Relaxed surfaces of Lu2Sc4SiS5 (C2/m)

Miller indices refer to the conventional cell with roughly a = 6.5 Å, b = 11.3 Å, c = 6.5 Å, beta = 109.8°. A slab's termination, or an adsorbate's site, needn't be the most stable one. Unless it was free, the lattice is the bulk crystal's, which may come from another functional.

A (10-1) slab (8 Lu, 20 S, 16 Sc and 4 Si atoms), relaxed in r2SCAN:
48
Lattice="7.511 0 0 0 11.2936 0 0 0 23.2832" pbc="T T F"
Si 0 5.647 7.38
S 3.771 1.917 7.525
S 3.771 9.377 7.525
S 7.481 1.898 7.567
S 3.747 5.647 7.58
S 7.481 9.395 7.567
Lu 1.868 0 7.752
Lu 5.627 0 7.85
Sc 1.843 3.827 7.844
Sc 5.658 3.842 7.834
Sc 1.843 7.466 7.844
Sc 5.658 7.452 7.834
Lu 7.51 5.647 10.24
Si 1.875 0 10.324
Sc 0.024 1.851 10.337
S 1.874 3.733 10.34
S 5.628 3.709 10.331
Lu 3.746 5.647 10.3
S 1.874 7.561 10.34
S 5.628 7.584 10.331
Sc 0.024 9.443 10.337
S 5.629 0 10.381
Sc 3.723 1.852 10.351
Sc 3.723 9.442 10.351
S 3.753 1.914 12.943
Sc 1.903 3.795 12.932
Sc 5.602 3.796 12.946
S 7.508 5.647 12.903
Sc 1.903 7.498 12.932
Sc 5.602 7.497 12.946
S 3.753 9.379 12.943
Lu 1.88 0 12.983
Lu 5.627 0 13.044
S 7.51 1.937 12.952
Si 3.752 5.647 12.959
S 7.51 9.356 12.952
Sc 3.783 1.819 15.439
Sc 7.48 1.805 15.449
Lu -0.001 5.647 15.433
Sc 3.783 9.474 15.439
Sc 7.48 9.488 15.449
Lu 3.758 5.647 15.531
S 1.88 0 15.703
S 5.656 3.749 15.717
S 5.656 7.545 15.717
S 1.855 3.73 15.758
S 1.855 7.564 15.758
Si 5.626 0 15.903

A (131) slab (8 Lu, 20 S, 16 Sc and 4 Si atoms), relaxed in r2SCAN:
48
Lattice="8.4131 0 0 3.3981 10.1289 0 0 0 23.3472" pbc="T T F"
Si 2.968 4.643 7.407
S 4.685 1.237 7.592
S 7.954 2.929 7.63
S 6.392 6.324 7.596
S 9.696 8.057 7.644
S 4.645 9.708 7.567
Lu 2.118 2.127 7.821
Sc 7.16 0.418 7.918
Sc 5.433 3.816 7.863
Sc 8.918 5.461 7.862
Lu 3.812 7.154 7.853
Sc 7.199 8.857 7.896
Sc 7.995 2.954 10.348
Sc 2.974 4.632 10.254
S 8.895 5.469 10.341
S 7.208 0.405 10.362
Lu 4.643 1.257 10.355
S 2.086 2.123 10.379
S 5.485 3.799 10.357
Lu 6.344 6.331 10.363
S 3.768 7.178 10.433
Sc 9.664 8.033 10.373
Si 7.179 8.861 10.398
Sc 4.695 9.696 10.363
Si 8.014 2.949 12.949
S 3.012 4.632 12.914
Lu 7.152 0.424 12.992
S 4.587 1.276 12.985
Sc 2.085 2.114 12.984
Sc 5.529 3.776 12.975
Lu 8.849 5.478 12.984
S 6.298 6.341 13.006
S 9.708 8.011 12.991
Sc 7.198 8.856 12.999
S 4.694 9.686 12.968
Sc 3.806 7.178 13.093
Sc 4.635 1.263 15.43
Sc 7.994 2.953 15.451
Lu 2.968 4.656 15.494
Sc 6.275 6.349 15.486
Sc 9.76 7.994 15.484
Lu 4.662 9.683 15.526
S 5.497 3.752 15.703
S 7.239 8.881 15.717
S 7.109 0.444 15.755
S 2.135 2.102 15.781
S 8.801 5.486 15.751
Si 3.812 7.167 15.94
